Relaxed structures from a DFT study of a neutral Zn atom on Ga's site in clean GaN(10-10)

They can include metastable forms and reference structures, such as a clean host or a free molecule. Learned potentials proposed many of the starting structures, and made any amorphous part.

A slab (Ga79H16N80Zn, net moment 1 μB), relaxed in r2SCAN+rVV10 with the first 48 atoms held:
176
Lattice="12.7076 0 0 0 10.3482 0 0 0 25" pbc="T T F"
H 0 4.658 6
H 3.177 4.658 6
H 6.354 4.658 6
H 9.531 4.658 6
H 0 9.832 6
H 3.177 9.832 6
H 6.354 9.832 6
H 9.531 9.832 6
H 0 2.281 6.529
H 3.177 2.281 6.529
H 6.354 2.281 6.529
H 9.531 2.281 6.529
H 0 7.455 6.529
H 3.177 7.455 6.529
H 6.354 7.455 6.529
H 9.531 7.455 6.529
Ga 0 0 7.483
Ga 3.177 0 7.483
Ga 6.354 0 7.483
Ga 9.531 0 7.483
N 0 1.949 7.483
N 3.177 1.949 7.483
N 6.354 1.949 7.483
N 9.531 1.949 7.483
Ga 0 5.174 7.483
Ga 3.177 5.174 7.483
Ga 6.354 5.174 7.483
Ga 9.531 5.174 7.483
N 0 7.123 7.483
N 3.177 7.123 7.483
N 6.354 7.123 7.483
N 9.531 7.123 7.483
Ga 1.589 2.587 8.4
Ga 4.765 2.587 8.4
Ga 7.942 2.587 8.4
Ga 11.119 2.587 8.4
N 1.589 4.536 8.4
N 4.765 4.536 8.4
N 7.942 4.536 8.4
N 11.119 4.536 8.4
Ga 1.589 7.761 8.4
Ga 4.765 7.761 8.4
Ga 7.942 7.761 8.4
Ga 11.119 7.761 8.4
N 1.589 9.71 8.4
N 4.765 9.71 8.4
N 7.942 9.71 8.4
N 11.119 9.71 8.4
N 1.589 1.931 10.217
N 4.765 1.931 10.217
N 7.942 1.931 10.217
N 11.119 1.931 10.216
Ga 1.588 5.148 10.23
Ga 4.765 5.148 10.23
Ga 7.942 5.148 10.23
Ga 11.119 5.148 10.23
N 1.588 7.105 10.217
N 4.765 7.105 10.217
N 7.942 7.105 10.217
N 11.119 7.105 10.217
Ga 1.588 10.322 10.23
Ga 4.765 10.322 10.23
Ga 7.942 10.322 10.23
Ga 11.119 10.322 10.229
Ga 0 2.571 11.144
Ga 3.177 2.57 11.146
Ga 6.353 2.57 11.146
Ga 9.531 2.571 11.144
Ga 0 7.745 11.145
Ga 3.177 7.746 11.145
Ga 6.354 7.746 11.145
Ga 9.531 7.745 11.145
N 0 4.519 11.159
N 3.177 4.518 11.158
N 6.354 4.518 11.158
N 9.53 4.519 11.159
N 0 9.692 11.156
N 3.177 9.692 11.157
N 6.354 9.692 11.157
N 9.531 9.692 11.156
N -0.001 1.93 12.977
N 3.178 1.93 12.979
N 6.353 1.93 12.979
N 9.531 1.93 12.977
Ga 0 5.152 12.992
Ga 3.177 5.152 12.989
Ga 6.354 5.152 12.989
Ga 9.531 5.152 12.992
N 0 7.103 12.979
N 3.177 7.103 12.979
N 6.354 7.103 12.979
N 9.531 7.103 12.979
Ga -0.001 10.327 12.989
Ga 3.177 10.327 12.99
Ga 6.354 10.327 12.99
Ga 9.531 10.327 12.989
Ga 1.589 2.571 13.891
Ga 4.765 2.568 13.897
Ga 7.942 2.571 13.891
Ga 11.119 2.572 13.89
N 1.591 4.519 13.908
N 4.765 4.517 13.906
N 7.94 4.519 13.908
N 11.119 4.519 13.909
Ga 1.588 7.747 13.889
Ga 4.765 7.748 13.888
Ga 7.943 7.747 13.889
Ga 11.119 7.747 13.89
N 1.587 9.692 13.903
N 4.765 9.693 13.904
N 7.944 9.692 13.903
N 11.119 9.693 13.906
N 1.586 1.931 15.726
N 4.765 1.927 15.736
N 7.944 1.931 15.726
N 11.119 1.928 15.731
Ga 4.765 5.144 15.748
N 1.587 7.097 15.732
N 4.765 7.098 15.732
N 7.944 7.097 15.732
N 11.119 7.101 15.733
Ga 1.583 5.142 15.755
Ga 7.947 5.142 15.754
Ga 11.119 5.144 15.759
Ga 1.586 10.324 15.752
Ga 4.765 10.32 15.755
Ga 7.944 10.324 15.752
Ga 11.119 10.32 15.756
Ga 0.001 2.584 16.61
Ga 3.178 2.566 16.635
Ga 6.352 2.566 16.635
Ga 9.53 2.584 16.61
Ga -0.001 7.766 16.607
Ga 3.175 7.768 16.598
Ga 6.356 7.768 16.598
Ga 9.531 7.766 16.607
N 0.001 4.524 16.665
N 3.184 4.518 16.664
N 6.347 4.518 16.663
N 9.53 4.524 16.665
N 0 9.701 16.66
N 3.174 9.696 16.65
N 6.357 9.696 16.65
N 9.53 9.701 16.66
N 3.116 1.896 18.48
N 6.415 1.896 18.48
N 9.543 1.915 18.506
N 12.696 1.915 18.506
Ga 3.122 5.157 18.546
Ga 6.408 5.157 18.545
N 3.172 7.094 18.501
N 6.358 7.093 18.501
N 9.533 7.084 18.5
N 12.705 7.084 18.5
Ga 9.537 5.141 18.594
Ga 12.701 5.142 18.594
Ga -0.001 10.319 18.593
Ga 3.159 10.325 18.58
Ga 6.371 10.325 18.58
Ga 9.532 10.319 18.593
Ga 1.583 2.73 19.136
Ga 7.948 2.73 19.136
Ga 11.119 2.735 19.143
Ga 1.58 7.909 19.139
Ga 4.765 7.928 19.113
Ga 7.95 7.909 19.139
Ga 11.119 7.907 19.137
Zn 4.765 2.577 19.206
N 4.765 4.504 19.258
N 1.582 4.528 19.406
N 7.948 4.528 19.405
N 11.119 4.526 19.402
N 1.582 9.694 19.398
N 4.765 9.713 19.367
N 7.948 9.694 19.398
N 11.119 9.696 19.391

A slab (Ga79H16N80Zn, net moment 1 μB), relaxed in r2SCAN+rVV10 with the first 48 atoms held:
176
Lattice="12.7076 0 0 0 10.3482 0 0 0 25" pbc="T T F"
H 0 4.658 6
H 3.177 4.658 6
H 6.354 4.658 6
H 9.531 4.658 6
H 0 9.832 6
H 3.177 9.832 6
H 6.354 9.832 6
H 9.531 9.832 6
H 0 2.281 6.529
H 3.177 2.281 6.529
H 6.354 2.281 6.529
H 9.531 2.281 6.529
H 0 7.455 6.529
H 3.177 7.455 6.529
H 6.354 7.455 6.529
H 9.531 7.455 6.529
Ga 0 0 7.483
Ga 3.177 0 7.483
Ga 6.354 0 7.483
Ga 9.531 0 7.483
N 0 1.949 7.483
N 3.177 1.949 7.483
N 6.354 1.949 7.483
N 9.531 1.949 7.483
Ga 0 5.174 7.483
Ga 3.177 5.174 7.483
Ga 6.354 5.174 7.483
Ga 9.531 5.174 7.483
N 0 7.123 7.483
N 3.177 7.123 7.483
N 6.354 7.123 7.483
N 9.531 7.123 7.483
Ga 1.589 2.587 8.4
Ga 4.765 2.587 8.4
Ga 7.942 2.587 8.4
Ga 11.119 2.587 8.4
N 1.589 4.536 8.4
N 4.765 4.536 8.4
N 7.942 4.536 8.4
N 11.119 4.536 8.4
Ga 1.589 7.761 8.4
Ga 4.765 7.761 8.4
Ga 7.942 7.761 8.4
Ga 11.119 7.761 8.4
N 1.589 9.71 8.4
N 4.765 9.71 8.4
N 7.942 9.71 8.4
N 11.119 9.71 8.4
N 1.589 1.931 10.217
N 4.765 1.931 10.217
N 7.942 1.931 10.217
N 11.12 1.931 10.217
Ga 1.588 5.147 10.229
Ga 4.765 5.148 10.229
Ga 7.942 5.148 10.229
Ga 11.12 5.148 10.229
N 1.589 7.105 10.217
N 4.765 7.105 10.217
N 7.942 7.105 10.217
N 11.12 7.105 10.217
Ga 1.589 10.322 10.231
Ga 4.764 10.322 10.23
Ga 7.942 10.322 10.23
Ga 11.12 10.322 10.23
Ga 0.001 2.571 11.146
Ga 3.176 2.571 11.146
Ga 6.353 2.571 11.145
Ga 9.531 2.571 11.145
Ga 0.001 7.745 11.145
Ga 3.176 7.745 11.146
Ga 6.353 7.745 11.144
Ga 9.531 7.746 11.143
N 0 4.518 11.156
N 3.177 4.518 11.156
N 6.354 4.518 11.155
N 9.531 4.518 11.155
N 0.002 9.693 11.161
N 3.177 9.692 11.161
N 6.353 9.693 11.157
N 9.531 9.693 11.157
N 0 1.929 12.98
N 3.176 1.928 12.98
N 6.353 1.93 12.979
N 9.531 1.93 12.979
Ga 0 5.152 12.989
Ga 3.176 5.151 12.99
Ga 6.353 5.152 12.988
Ga 9.531 5.152 12.987
N 0 7.104 12.977
N 3.176 7.103 12.979
N 6.353 7.104 12.977
N 9.531 7.104 12.975
Ga 0.002 10.327 12.995
Ga 3.176 10.326 12.995
Ga 6.354 10.328 12.99
Ga 9.533 10.328 12.989
Ga 1.589 2.57 13.895
Ga 4.764 2.571 13.893
Ga 7.942 2.574 13.889
Ga 11.12 2.573 13.892
N 1.587 4.516 13.902
N 4.765 4.517 13.901
N 7.942 4.519 13.901
N 11.119 4.519 13.903
Ga 1.587 7.746 13.892
Ga 4.765 7.746 13.889
Ga 7.943 7.746 13.884
Ga 11.119 7.747 13.888
N 1.59 9.694 13.918
N 4.766 9.693 13.909
N 7.942 9.693 13.903
N 11.12 9.693 13.908
N 1.589 1.926 15.736
N 4.763 1.927 15.734
N 7.942 1.928 15.731
N 11.118 1.927 15.733
Ga 7.943 5.144 15.749
N 1.581 7.096 15.729
N 4.769 7.096 15.729
N 7.945 7.101 15.724
N 11.117 7.101 15.727
Ga 7.947 10.322 15.749
Ga 1.584 5.14 15.752
Ga 4.765 5.14 15.751
Ga 11.12 5.144 15.753
Ga 1.586 10.322 15.776
Ga 4.765 10.323 15.762
Ga 11.12 10.32 15.758
Ga 0 2.585 16.614
Ga 3.175 2.591 16.625
Ga 6.352 2.588 16.606
Ga 9.531 2.59 16.607
Ga 3.173 7.739 16.603
Ga 6.358 7.758 16.595
Ga 9.531 7.762 16.603
Ga 12.703 7.762 16.606
N 3.185 9.665 16.639
N 3.175 4.535 16.651
N 6.356 4.523 16.651
N 9.53 4.526 16.655
N 12.704 4.521 16.656
N 6.356 9.699 16.656
N 9.529 9.699 16.657
N 12.705 9.7 16.67
N 6.352 1.919 18.505
N 9.528 1.912 18.501
N 12.705 1.914 18.51
N 3.174 1.968 18.499
N 3.167 7.081 18.501
N 6.368 7.077 18.483
N 9.529 7.085 18.496
N 12.695 7.078 18.486
Ga 3.17 5.132 18.586
Ga 6.36 5.135 18.577
Ga 9.53 5.141 18.584
Ga 12.701 5.139 18.585
Zn 3.149 10.335 18.619
Ga 6.385 10.327 18.566
Ga 9.528 10.316 18.586
Ga 12.688 10.317 18.608
Ga 1.59 2.745 19.139
Ga 7.943 2.734 19.138
Ga 11.117 2.732 19.14
Ga 4.755 2.751 19.131
Ga 1.575 7.897 19.134
Ga 4.768 7.861 19.108
Ga 7.945 7.906 19.13
Ga 11.118 7.904 19.134
N 4.805 9.669 19.341
N 1.577 4.541 19.398
N 4.772 4.547 19.391
N 7.944 4.525 19.388
N 11.113 4.523 19.388
N 1.535 9.678 19.425
N 7.947 9.696 19.397
N 11.098 9.693 19.398

A slab (Ga79H16N80Zn, net moment 1 μB), relaxed in r2SCAN+rVV10 with the first 48 atoms held:
176
Lattice="12.7076 0 0 0 10.3482 0 0 0 25" pbc="T T F"
H 0 4.658 6
H 3.177 4.658 6
H 6.354 4.658 6
H 9.531 4.658 6
H 0 9.832 6
H 3.177 9.832 6
H 6.354 9.832 6
H 9.531 9.832 6
H 0 2.281 6.529
H 3.177 2.281 6.529
H 6.354 2.281 6.529
H 9.531 2.281 6.529
H 0 7.455 6.529
H 3.177 7.455 6.529
H 6.354 7.455 6.529
H 9.531 7.455 6.529
Ga 0 0 7.483
Ga 3.177 0 7.483
Ga 6.354 0 7.483
Ga 9.531 0 7.483
N 0 1.949 7.483
N 3.177 1.949 7.483
N 6.354 1.949 7.483
N 9.531 1.949 7.483
Ga 0 5.174 7.483
Ga 3.177 5.174 7.483
Ga 6.354 5.174 7.483
Ga 9.531 5.174 7.483
N 0 7.123 7.483
N 3.177 7.123 7.483
N 6.354 7.123 7.483
N 9.531 7.123 7.483
Ga 1.589 2.587 8.4
Ga 4.765 2.587 8.4
Ga 7.942 2.587 8.4
Ga 11.119 2.587 8.4
N 1.589 4.536 8.4
N 4.765 4.536 8.4
N 7.942 4.536 8.4
N 11.119 4.536 8.4
Ga 1.589 7.761 8.4
Ga 4.765 7.761 8.4
Ga 7.942 7.761 8.4
Ga 11.119 7.761 8.4
N 1.589 9.71 8.4
N 4.765 9.71 8.4
N 7.942 9.71 8.4
N 11.119 9.71 8.4
N 1.589 1.931 10.216
N 4.765 1.931 10.216
N 7.943 1.931 10.214
N 11.119 1.931 10.214
Ga 1.59 5.148 10.231
Ga 4.764 5.148 10.231
Ga 7.941 5.148 10.23
Ga 11.12 5.148 10.23
N 1.589 7.104 10.217
N 4.765 7.104 10.217
N 7.942 7.105 10.217
N 11.119 7.105 10.217
Ga 1.589 10.322 10.23
Ga 4.765 10.322 10.23
Ga 7.941 10.322 10.23
Ga 11.12 10.322 10.23
Ga 0.001 2.57 11.143
Ga 6.353 2.57 11.143
Ga 9.531 2.57 11.143
Ga 0.001 7.746 11.145
Ga 3.177 7.745 11.147
Ga 6.353 7.746 11.145
Ga 9.531 7.746 11.143
Ga 3.177 2.568 11.15
N 0.001 4.519 11.159
N 3.177 4.517 11.16
N 6.352 4.519 11.159
N 9.531 4.518 11.157
N 0 9.692 11.157
N 3.177 9.692 11.157
N 6.354 9.692 11.157
N 9.531 9.693 11.156
N 3.177 1.929 12.979
N 6.357 1.931 12.969
N 9.531 1.93 12.975
N 12.705 1.931 12.969
Ga 3.177 5.148 12.995
Ga 0.003 5.151 12.993
Ga 6.351 5.151 12.993
Ga 9.531 5.153 12.988
N -0.001 7.101 12.978
N 3.177 7.099 12.98
N 6.355 7.101 12.978
N 9.531 7.104 12.978
Ga 0.004 10.33 12.991
Ga 3.177 10.327 12.993
Ga 6.35 10.33 12.991
Ga 9.531 10.328 12.989
Ga 1.588 2.559 13.908
Ga 4.765 2.559 13.908
Ga 7.941 2.568 13.887
Ga 11.121 2.568 13.887
N 1.59 4.516 13.915
N 4.764 4.516 13.914
N 7.942 4.517 13.906
N 11.119 4.517 13.906
Ga 1.588 7.748 13.888
Ga 4.766 7.748 13.888
Ga 7.942 7.749 13.886
Ga 11.12 7.749 13.886
N 1.589 9.688 13.904
N 4.765 9.688 13.904
N 7.942 9.694 13.905
N 11.12 9.694 13.905
N 1.538 1.905 15.711
N 4.816 1.905 15.71
N 7.955 1.929 15.73
N 11.106 1.929 15.73
Ga 7.948 5.148 15.75
Ga 11.114 5.148 15.75
N 1.582 7.109 15.732
N 4.771 7.109 15.732
N 7.945 7.101 15.73
N 11.116 7.101 15.73
Ga 1.591 5.149 15.762
Ga 4.763 5.149 15.762
Ga 1.587 10.331 15.756
Ga 4.767 10.331 15.756
Ga 7.942 10.323 15.753
Ga 11.119 10.323 15.753
Ga 0.002 2.575 16.59
Zn 3.177 2.562 16.61
Ga 6.351 2.575 16.59
Ga 9.531 2.59 16.603
Ga 3.177 7.769 16.599
Ga 6.357 7.769 16.6
Ga 9.531 7.766 16.604
Ga 12.704 7.769 16.6
N 6.358 4.521 16.655
N 9.531 4.528 16.663
N 12.703 4.521 16.655
N 3.177 4.575 16.67
N 3.177 9.701 16.668
N 6.36 9.697 16.662
N 9.531 9.7 16.659
N 12.701 9.697 16.662
N 6.361 1.909 18.5
N 9.531 1.91 18.502
N 12.7 1.909 18.501
N 3.177 7.095 18.511
N 6.362 7.082 18.499
N 9.531 7.084 18.503
N 12.699 7.082 18.499
N 3.177 1.871 18.639
Ga 6.382 5.145 18.559
Ga 9.531 5.14 18.586
Ga 12.68 5.145 18.559
Ga 3.177 5.162 18.555
Ga 3.177 10.3 18.606
Ga 6.357 10.31 18.583
Ga 9.531 10.313 18.584
Ga 12.705 10.31 18.583
Ga 1.595 2.693 19.118
Ga 4.759 2.692 19.118
Ga 7.944 2.726 19.132
Ga 11.118 2.726 19.132
Ga 1.579 7.9 19.132
Ga 4.775 7.901 19.132
Ga 7.946 7.909 19.137
Ga 11.116 7.909 19.137
N 1.582 4.513 19.318
N 4.772 4.513 19.318
N 7.945 4.519 19.395
N 11.117 4.519 19.395
N 1.578 9.684 19.395
N 4.776 9.684 19.396
N 7.945 9.698 19.394
N 11.116 9.698 19.394

A slab (Ga79H16N80Zn, net moment 1 μB), relaxed in r2SCAN+rVV10 with the first 48 atoms held:
176
Lattice="12.7076 0 0 0 10.3482 0 0 0 25" pbc="T T F"
H 0 4.658 6
H 3.177 4.658 6
H 6.354 4.658 6
H 9.531 4.658 6
H 0 9.832 6
H 3.177 9.832 6
H 6.354 9.832 6
H 9.531 9.832 6
H 0 2.281 6.529
H 3.177 2.281 6.529
H 6.354 2.281 6.529
H 9.531 2.281 6.529
H 0 7.455 6.529
H 3.177 7.455 6.529
H 6.354 7.455 6.529
H 9.531 7.455 6.529
Ga 0 0 7.483
Ga 3.177 0 7.483
Ga 6.354 0 7.483
Ga 9.531 0 7.483
N 0 1.949 7.483
N 3.177 1.949 7.483
N 6.354 1.949 7.483
N 9.531 1.949 7.483
Ga 0 5.174 7.483
Ga 3.177 5.174 7.483
Ga 6.354 5.174 7.483
Ga 9.531 5.174 7.483
N 0 7.123 7.483
N 3.177 7.123 7.483
N 6.354 7.123 7.483
N 9.531 7.123 7.483
Ga 1.589 2.587 8.4
Ga 4.765 2.587 8.4
Ga 7.942 2.587 8.4
Ga 11.119 2.587 8.4
N 1.589 4.536 8.4
N 4.765 4.536 8.4
N 7.942 4.536 8.4
N 11.119 4.536 8.4
Ga 1.589 7.761 8.4
Ga 4.765 7.761 8.4
Ga 7.942 7.761 8.4
Ga 11.119 7.761 8.4
N 1.589 9.71 8.4
N 4.765 9.71 8.4
N 7.942 9.71 8.4
N 11.119 9.71 8.4
N 1.588 1.931 10.217
N 4.764 1.93 10.217
N 7.942 1.932 10.217
N 11.119 1.931 10.218
Ga 1.589 5.148 10.229
Ga 4.763 5.147 10.23
Ga 7.94 5.148 10.229
Ga 11.119 5.148 10.229
N 1.588 7.105 10.217
N 4.764 7.105 10.218
N 7.942 7.104 10.217
N 11.119 7.105 10.217
Ga 1.59 10.323 10.231
Ga 4.766 10.321 10.232
Ga 7.944 10.323 10.228
Ga 11.121 10.322 10.23
Ga 0.001 2.572 11.145
Ga 3.177 2.569 11.149
Ga 6.351 2.57 11.146
Ga 9.529 2.572 11.144
Ga 0.001 7.745 11.143
Ga 3.176 7.747 11.147
Ga 6.353 7.746 11.145
Ga 9.529 7.745 11.143
N 6.36 9.693 11.15
N -0.001 4.519 11.157
N 3.175 4.517 11.156
N 6.353 4.517 11.155
N 9.53 4.519 11.156
N 0.002 9.693 11.158
N 3.176 9.694 11.161
N 9.532 9.693 11.157
N -0.001 1.93 12.98
N 3.175 1.929 12.982
N 6.349 1.931 12.978
N 9.528 1.93 12.979
Ga 0 5.153 12.989
Ga 3.172 5.152 12.989
Ga 6.349 5.151 12.987
Ga 9.527 5.153 12.988
N 3.169 7.101 12.978
N 6.354 7.098 12.976
N 9.528 7.105 12.978
N 12.706 7.104 12.977
Ga 0.007 10.328 12.991
Ga 3.187 10.326 13.006
Ga 6.345 10.326 12.989
Ga 9.531 10.328 12.987
Ga 1.589 2.57 13.894
Ga 4.762 2.575 13.903
Ga 7.934 2.572 13.886
Ga 11.117 2.575 13.886
N 1.584 4.517 13.907
N 4.761 4.528 13.901
N 7.939 4.517 13.903
N 11.116 4.521 13.903
Ga 1.587 7.749 13.891
Ga 4.762 7.748 13.887
Ga 7.936 7.746 13.883
Ga 11.119 7.747 13.883
N 1.59 9.695 13.917
N 4.781 9.668 13.87
N 7.942 9.694 13.905
N 11.121 9.694 13.9
N 1.579 1.929 15.739
N 7.932 1.931 15.734
N 11.112 1.931 15.731
N 4.754 1.99 15.738
Ga 7.934 5.144 15.748
Ga 11.115 5.146 15.75
N 1.575 7.099 15.731
N 4.748 7.1 15.733
N 7.936 7.099 15.727
N 11.115 7.102 15.728
Ga 7.937 10.327 15.744
Ga 11.126 10.325 15.742
Ga 1.579 5.147 15.755
Ga 4.75 5.139 15.754
Ga 1.59 10.32 15.772
Zn 4.719 10.34 15.76
Ga 3.172 2.595 16.608
Ga 6.333 2.6 16.595
Ga 9.521 2.595 16.596
Ga 12.7 2.591 16.608
Ga 6.337 7.744 16.596
Ga 3.16 7.773 16.61
Ga 9.526 7.762 16.585
Ga 12.702 7.767 16.605
N 9.535 9.702 16.639
N 3.159 4.538 16.671
N 6.35 4.54 16.662
N 9.524 4.529 16.653
N 12.696 4.527 16.662
N 3.122 9.679 16.718
N 6.413 9.669 16.709
N 12.692 9.703 16.669
N 3.154 1.91 18.515
N 6.331 1.925 18.509
N 9.514 1.916 18.498
N 12.689 1.91 18.507
N 3.152 7.084 18.518
N 6.321 7.076 18.504
N 9.521 7.084 18.491
N 12.692 7.088 18.504
Ga 9.534 10.326 18.532
Ga 3.155 5.143 18.592
Ga 6.331 5.132 18.583
Ga 9.52 5.135 18.575
Ga 12.694 5.141 18.587
Ga 3.13 10.312 18.593
Ga 6.278 10.346 18.581
Ga 12.688 10.314 18.596
Ga 1.569 2.733 19.144
Ga 4.735 2.738 19.14
Ga 7.925 2.741 19.126
Ga 11.105 2.735 19.137
Ga 4.737 7.904 19.133
Ga 7.92 7.866 19.086
Ga 11.106 7.905 19.131
Ga 1.569 7.911 19.15
N 7.913 9.686 19.284
N 1.568 4.523 19.398
N 4.746 4.527 19.397
N 7.929 4.531 19.384
N 11.103 4.526 19.389
N 1.55 9.699 19.439
N 4.73 9.697 19.405
N 11.084 9.698 19.393

A slab (Ga79H16N80Zn, net moment 1 μB), relaxed in r2SCAN+rVV10 with the first 48 atoms held:
176
Lattice="12.7076 0 0 0 10.3482 0 0 0 25" pbc="T T F"
H 0 4.658 6
H 3.177 4.658 6
H 6.354 4.658 6
H 9.531 4.658 6
H 0 9.832 6
H 3.177 9.832 6
H 6.354 9.832 6
H 9.531 9.832 6
H 0 2.281 6.529
H 3.177 2.281 6.529
H 6.354 2.281 6.529
H 9.531 2.281 6.529
H 0 7.455 6.529
H 3.177 7.455 6.529
H 6.354 7.455 6.529
H 9.531 7.455 6.529
Ga 0 0 7.483
Ga 3.177 0 7.483
Ga 6.354 0 7.483
Ga 9.531 0 7.483
N 0 1.949 7.483
N 3.177 1.949 7.483
N 6.354 1.949 7.483
N 9.531 1.949 7.483
Ga 0 5.174 7.483
Ga 3.177 5.174 7.483
Ga 6.354 5.174 7.483
Ga 9.531 5.174 7.483
N 0 7.123 7.483
N 3.177 7.123 7.483
N 6.354 7.123 7.483
N 9.531 7.123 7.483
Ga 1.589 2.587 8.4
Ga 4.765 2.587 8.4
Ga 7.942 2.587 8.4
Ga 11.119 2.587 8.4
N 1.589 4.536 8.4
N 4.765 4.536 8.4
N 7.942 4.536 8.4
N 11.119 4.536 8.4
Ga 1.589 7.761 8.4
Ga 4.765 7.761 8.4
Ga 7.942 7.761 8.4
Ga 11.119 7.761 8.4
N 1.589 9.71 8.4
N 4.765 9.71 8.4
N 7.942 9.71 8.4
N 11.119 9.71 8.4
N 1.588 1.932 10.215
N 4.765 1.932 10.215
N 7.943 1.931 10.216
N 11.118 1.931 10.216
Ga 1.587 5.148 10.23
Ga 4.766 5.148 10.23
Ga 7.941 5.148 10.23
Ga 11.12 5.148 10.23
N 1.583 7.102 10.213
N 4.77 7.101 10.213
N 7.943 7.105 10.215
N 11.118 7.105 10.215
Ga 1.589 10.326 10.244
Ga 4.764 10.326 10.243
Ga 7.942 10.324 10.231
Ga 11.119 10.324 10.232
Ga 0.001 2.569 11.146
Ga 6.352 2.569 11.145
Ga 9.53 2.573 11.143
N 3.176 4.528 11.148
Ga 0 7.745 11.144
Ga 3.177 7.739 11.145
Ga 6.353 7.744 11.144
Ga 9.53 7.745 11.143
N 3.178 9.664 11.1
Ga 3.177 2.575 11.154
N 6.355 4.515 11.155
N 9.53 4.519 11.155
N 12.706 4.516 11.155
N 6.357 9.692 11.157
N 9.531 9.692 11.154
N 12.704 9.693 11.158
N 6.356 1.93 12.978
N 9.529 1.932 12.976
N 12.703 1.93 12.978
N 3.175 1.992 12.976
Ga 3.175 5.145 12.989
Ga 6.354 5.152 12.987
Ga 9.53 5.152 12.987
Ga 12.705 5.152 12.987
N 3.176 7.097 12.978
N 6.358 7.098 12.973
N 9.53 7.103 12.976
N 12.701 7.098 12.973
Ga 0.001 10.325 12.999
Zn 3.174 10.341 13.009
Ga 6.351 10.325 12.998
Ga 9.53 10.329 12.986
Ga 1.595 2.574 13.877
Ga 4.756 2.574 13.876
Ga 7.94 2.573 13.885
Ga 11.119 2.573 13.885
N 1.58 4.527 13.907
N 4.772 4.527 13.907
N 7.943 4.518 13.904
N 11.116 4.518 13.904
Ga 4.767 7.75 13.883
Ga 7.94 7.749 13.882
Ga 11.119 7.749 13.882
Ga 1.584 7.751 13.884
N 1.535 9.668 13.927
N 4.818 9.667 13.926
N 7.952 9.693 13.904
N 11.106 9.694 13.904
N 1.584 1.927 15.73
N 4.765 1.928 15.729
N 7.941 1.927 15.731
N 11.116 1.927 15.731
Ga 1.585 5.144 15.75
Ga 4.764 5.143 15.75
Ga 7.94 5.145 15.749
Ga 11.118 5.145 15.749
N 1.586 7.096 15.733
N 4.763 7.096 15.733
N 7.94 7.102 15.729
N 11.118 7.102 15.729
Ga 1.584 10.321 15.741
Ga 4.762 10.322 15.74
Ga 7.941 10.32 15.747
Ga 11.117 10.32 15.748
Ga 3.174 2.588 16.595
Ga 6.351 2.589 16.598
Ga 9.529 2.591 16.601
Ga 12.706 2.589 16.599
Ga 0 7.762 16.597
Ga 3.174 7.76 16.595
Ga 6.35 7.761 16.596
Ga 9.529 7.761 16.597
N 3.175 4.523 16.656
N 6.354 4.525 16.658
N 9.529 4.527 16.657
N 12.704 4.525 16.658
N 3.174 9.699 16.653
N 6.355 9.7 16.661
N 9.528 9.699 16.657
N 12.701 9.701 16.664
N 3.174 1.911 18.499
N 6.352 1.912 18.502
N 9.528 1.911 18.501
N 12.705 1.911 18.502
N 3.174 7.083 18.497
N 6.352 7.082 18.497
N 9.529 7.083 18.498
N 12.704 7.083 18.499
Ga 3.174 5.136 18.578
Ga 6.352 5.136 18.58
Ga 9.529 5.136 18.581
Ga 12.705 5.136 18.581
Ga 3.173 10.318 18.577
Ga 6.349 10.32 18.582
Ga 9.529 10.316 18.573
Ga 12.705 10.318 18.584
Ga 1.587 2.733 19.131
Ga 4.762 2.733 19.13
Ga 7.94 2.733 19.133
Ga 11.117 2.732 19.134
Ga 1.586 7.897 19.126
Ga 4.763 7.896 19.124
Ga 7.94 7.896 19.126
Ga 11.117 7.898 19.128
N 1.586 4.524 19.386
N 4.763 4.524 19.385
N 7.94 4.524 19.387
N 11.117 4.523 19.388
N 1.586 9.692 19.377
N 4.761 9.692 19.373
N 7.94 9.692 19.374
N 11.115 9.692 19.38
